Relaxed structures: Fm-3m HfN(100) on F-43m HoNiSb(100)

4 cells of HfN(100) on 2 of HoNiSb(100), with [01-1] along [001]; the film is strained by −1.7% and −1.7% in the plane and +0.8% along its normal. The learned potential PET-MAD placed the film on the substrate, for up to three pairs of terminations. DFT then relaxed up to 6 Å on each side of the interface, with the rest of the substrate held and the rest of the film rigid, and the same atoms of each slab alone.

The interface (24 Hf, 16 Ho, 24 N, 16 Ni and 16 Sb atoms), relaxed in r2SCAN+rVV10:
96
Lattice="4.4356 4.4356 0 -4.4356 4.4356 0 0 0 51.2" pbc="T T F"
Ni 0.001 6.656 6.593
Ho -2.135 2.221 7.791
Ho 2.132 2.222 7.79
Sb -0.003 4.449 7.757
Sb -0.002 8.863 7.754
Ni -2.217 4.439 9.371
Ni 2.217 4.438 9.371
Sb -2.212 2.218 10.937
Sb 2.208 2.219 10.937
Ho -0.002 4.443 10.938
Ho -0.001 8.865 10.938
Ni 0 2.218 12.517
Ni 0 6.653 12.517
Sb 0 0 14.085
Ho -2.218 2.218 14.085
Ho 2.218 2.218 14.085
Sb 0 4.436 14.085
Ni -2.218 4.436 15.653
Ni 2.218 4.436 15.653
Ho 0 0 17.221
Sb -2.218 2.218 17.221
Sb 2.218 2.218 17.221
Ho 0 4.436 17.221
Ni 0 2.218 18.79
Ni 0 6.653 18.79
Sb 0 0 20.358
Ho -2.218 2.218 20.358
Ho 2.218 2.218 20.358
Sb 0 4.436 20.358
Ni -2.218 4.436 21.926
Ni 2.218 4.436 21.926
Ho 0 0 23.494
Sb -2.218 2.218 23.494
Sb 2.218 2.218 23.494
Ho 0 4.436 23.494
Ni 0 2.218 25.062
Ni 0 6.653 25.062
Ho -2.212 2.217 26.642
Ho 2.212 2.217 26.642
Sb 0 4.442 26.622
Sb 0 8.864 26.622
Ni -2.219 4.435 28.196
Ni 2.217 4.435 28.196
Ho -0.001 4.58 29.715
Ho -0.001 8.725 29.715
Sb -2.116 2.217 29.8
Sb 2.114 2.217 29.8
Ni -0.002 2.217 31.274
Hf -2.217 6.653 32.906
Hf 2.213 6.652 32.906
Hf -0.002 4.439 33.123
N -0.002 6.653 33.089
Hf -0.002 8.866 33.123
N -0.002 2.217 33.188
N -2.22 4.434 33.168
N 2.215 4.435 33.168
N -2.216 6.653 35.228
N 2.211 6.652 35.228
N -0.002 4.436 35.287
N 4.433 4.433 35.287
Hf -0.002 2.217 35.389
Hf -2.22 4.435 35.408
Hf 2.215 4.435 35.408
Hf -0.002 6.652 35.399
Hf -0.003 0.004 37.59
Hf 2.213 2.217 37.608
Hf -0.003 4.429 37.59
Hf 2.217 6.652 37.608
N -0.003 2.217 37.684
N -2.22 4.435 37.702
N 2.215 4.435 37.702
N -0.003 6.652 37.703
Hf -0.002 2.217 39.916
N 2.216 2.217 39.916
Hf -2.22 4.435 39.916
N -0.002 4.435 39.916
Hf 2.216 4.435 39.916
N 4.434 4.435 39.916
Hf -0.002 6.653 39.916
N 2.216 6.653 39.916
N -0.001 2.216 42.192
Hf 2.216 2.216 42.18
N -2.219 4.434 42.192
Hf -0.002 4.434 42.18
N 2.217 4.434 42.192
Hf 4.434 4.434 42.18
N -0.001 6.652 42.192
Hf 2.216 6.652 42.18
Hf 0.001 2.217 44.35
Hf -2.217 4.435 44.35
Hf 2.219 4.435 44.35
Hf 0.001 6.653 44.35
N -2.217 2.217 44.571
N -4.435 4.435 44.571
N 0 4.435 44.571
N -2.217 6.653 44.571

The slab of F-43m HoNiSb(100) alone (16 Ho, 16 Ni and 16 Sb atoms), relaxed in r2SCAN+rVV10:
48
Lattice="4.4356 4.4356 0 -4.4356 4.4356 0 0 0 38.4" pbc="T T F"
Ni 0.001 6.656 7
Ho -2.135 2.221 8.198
Ho 2.132 2.222 8.198
Sb -0.003 4.449 8.164
Sb -0.002 8.863 8.162
Ni -2.217 4.439 9.778
Ni 2.217 4.438 9.779
Sb -2.212 2.218 11.344
Sb 2.208 2.219 11.344
Ho -0.002 4.443 11.345
Ho -0.001 8.865 11.345
Ni 0 2.218 12.924
Ni 0 6.653 12.924
Sb 0 0 14.492
Ho -2.218 2.218 14.492
Ho 2.218 2.218 14.492
Sb 0 4.436 14.492
Ni -2.218 4.436 16.06
Ni 2.218 4.436 16.06
Ho 0 0 17.629
Sb -2.218 2.218 17.629
Sb 2.218 2.218 17.629
Ho 0 4.436 17.629
Ni 0 2.218 19.197
Ni 0 6.653 19.197
Sb 0 0 20.765
Ho -2.218 2.218 20.765
Ho 2.218 2.218 20.765
Sb 0 4.436 20.765
Ni -2.218 4.436 22.333
Ni 2.218 4.436 22.333
Ho 0 0 23.901
Sb -2.218 2.218 23.901
Sb 2.218 2.218 23.901
Ho 0 4.436 23.901
Ni 0 2.218 25.47
Ni 0 6.653 25.47
Ho -2.207 2.218 27.035
Ho 2.207 2.218 27.035
Sb 0 4.445 27.03
Sb 0 8.862 27.03
Ni -2.218 4.435 28.565
Ni 2.217 4.435 28.565
Ho 0 4.514 30.134
Ho 0 8.792 30.134
Sb -2.211 6.653 30.198
Sb 2.21 6.653 30.198
Ni 0 2.217 31.279

The strained slab of Fm-3m HfN(100) alone (24 Hf and 24 N atoms), relaxed in r2SCAN+rVV10:
48
Lattice="4.4356 4.4356 0 -4.4356 4.4356 0 0 0 25.6" pbc="T T F"
N -0.005 2.218 7.051
N -2.223 4.436 7.051
N 2.213 4.436 7.051
N -0.005 6.654 7.051
Hf 2.213 2.218 7.242
Hf -0.005 4.436 7.242
Hf 4.43 4.436 7.242
Hf 2.213 6.654 7.242
N 2.213 2.219 9.349
N -0.005 4.436 9.349
N 4.431 4.436 9.349
N 2.213 6.654 9.349
Hf -0.005 2.218 9.453
Hf -2.223 4.436 9.453
Hf 2.213 4.436 9.453
Hf -0.005 6.654 9.453
Hf 2.213 2.219 11.607
Hf -0.005 4.436 11.607
Hf 4.431 4.436 11.607
Hf 2.213 6.654 11.608
N -0.005 2.219 11.731
N -2.223 4.437 11.731
N 2.213 4.437 11.731
N -0.005 6.654 11.731
Hf -0.005 2.219 13.93
N 2.213 2.219 13.93
Hf -2.223 4.436 13.93
N -0.005 4.436 13.93
Hf 2.213 4.436 13.93
N 4.431 4.437 13.93
Hf -0.005 6.654 13.93
N 2.213 6.654 13.93
N -0.004 2.218 16.207
Hf 2.213 2.218 16.195
N -2.222 4.436 16.207
Hf -0.005 4.436 16.195
N 2.214 4.436 16.207
Hf 4.431 4.436 16.195
N -0.004 6.653 16.207
Hf 2.213 6.653 16.195
Hf -0.002 2.219 18.364
Hf -2.22 4.437 18.364
Hf 2.216 4.437 18.364
Hf -0.002 6.655 18.364
N 2.215 2.219 18.586
N -0.002 4.437 18.586
N 4.433 4.437 18.586
N 2.215 6.654 18.586
